Relaxed crystal structures

Rb2Si4O9 (P-1), relaxed in MS2:
{"group": "P-1", "cell": {"a": 4.957, "b": 8.722, "c": 12.376, "alpha": 69.56, "beta": 89.34, "gamma": 89.01}, "sites": [["Rb", "2i", 0.2393, 0.4353, 0.1421], ["Rb", "2i", 0.2544, 0.9213, 0.6443], ["Si", "2i", 0.2055, 0.9367, 0.1446], ["Si", "2i", 0.2097, 0.6884, 0.3956], ["Si", "2i", 0.2899, 0.325, 0.4529], ["Si", "2i", 0.2938, 0.8414, 0.9362], ["O", "2i", 0.1025, 0.2957, 0.5693], ["O", "2i", 0.1063, 1.0021, 0.8633], ["O", "2i", 0.2341, 0.2064, 0.386], ["O", "2i", 0.245, 0.6839, 0.9066], ["O", "2i", 0.2508, 0.8117, 0.0747], ["O", "2i", 0.2592, 0.5195, 0.3708], ["O", "2i", 0.2756, 0.8409, 0.2792], ["O", "2i", 0.3944, 0.0951, 0.0965], ["O", "2i", 0.3984, 0.7013, 0.4975]]}

Rb4Si11O24 (P-4), relaxed in r2SCAN:
{"group": "P-4", "cell": {"a": 8.803, "c": 8.699}, "sites": [["Rb", "4h", 0.2769, 0.9433, 0.156], ["Si", "1b", 0, 0, 0.5], ["Si", "1c", 0.5, 0.5, 0], ["Si", "1d", 0.5, 0.5, 0.5], ["Si", "4h", 0.2613, -0.0298, 0.7402], ["Si", "4h", 0.2494, 0.5195, 0.261], ["O", "4h", 0.179, 0.8976, 0.8791], ["O", "4h", 0.1509, 0.0287, 0.6006], ["O", "4h", 0.6304, 0.4248, 0.3922], ["O", "4h", 0.6499, 0.5219, 0.1078], ["O", "4h", 0.1319, 0.6515, 0.2125], ["O", "4h", 0.1506, 0.3838, 0.3347]]}

Ba3Si2O7 (P21/c), relaxed in r2SCAN:
{"group": "P2_1/a", "cell": {"a": 11.728, "b": 9.73, "c": 8.588, "beta": 120.44}, "sites": [["Ba", "4e", 0.0051, 0.0592, 0.2706], ["Ba", "4e", 0.1619, 0.5753, 0.2137], ["Ba", "4e", 0.3346, 0.9123, 0.2835], ["Si", "4e", 0.2975, 0.2416, 0.4229], ["Si", "4e", 0.1046, 0.219, 0.9935], ["O", "4e", 0.357, 0.3913, 0.4213], ["O", "4e", 0.1951, 0.2459, 0.4983], ["O", "4e", 0.4066, 0.1213, 0.525], ["O", "4e", 0.2055, 0.1777, 0.2112], ["O", "4e", 0.1012, 0.3846, 0.9714], ["O", "4e", 0.165, 0.1479, 0.8801], ["O", "4e", 0.958, 0.1594, 0.9351]]}

Ba3Si2O7 (C2/c), relaxed in r2SCAN:
{"group": "C2/c", "cell": {"a": 10.961, "b": 5.806, "c": 15.771, "beta": 125.57}, "sites": [["Ba", "4a", 0, 0, 0], ["Ba", "8f", 0.7909, 0.0114, 0.137], ["Si", "8f", 0.4659, 0.023, 0.1434], ["O", "8f", 0.2837, 1.0195, 0.0627], ["O", "8f", 0.5343, 0.2831, 0.1701], ["O", "8f", 0.5444, 0.8634, 0.1043], ["O", "4e", 0, 0.39, 0.25]]}

Ba3Si2O7 (R-3c), relaxed in r2SCAN:
{"group": "R-3c", "cell": {"a": 10.477, "c": 40.369}, "sites": [["Ba", "6a", 0, 0, 0.75], ["Ba", "12c", 0, 0, 0.6557], ["Ba", "36f", 0.3143, 0.3952, 0.7079], ["Si", "36f", 0.3552, 0.0632, 0.7156], ["O", "18e", 0.3965, 0, 0.75], ["O", "36f", 0.1791, 0.9761, 0.7093], ["O", "36f", 0.422, 0.2385, 0.7221], ["O", "36f", 0.4384, 0.0277, 0.686]]}
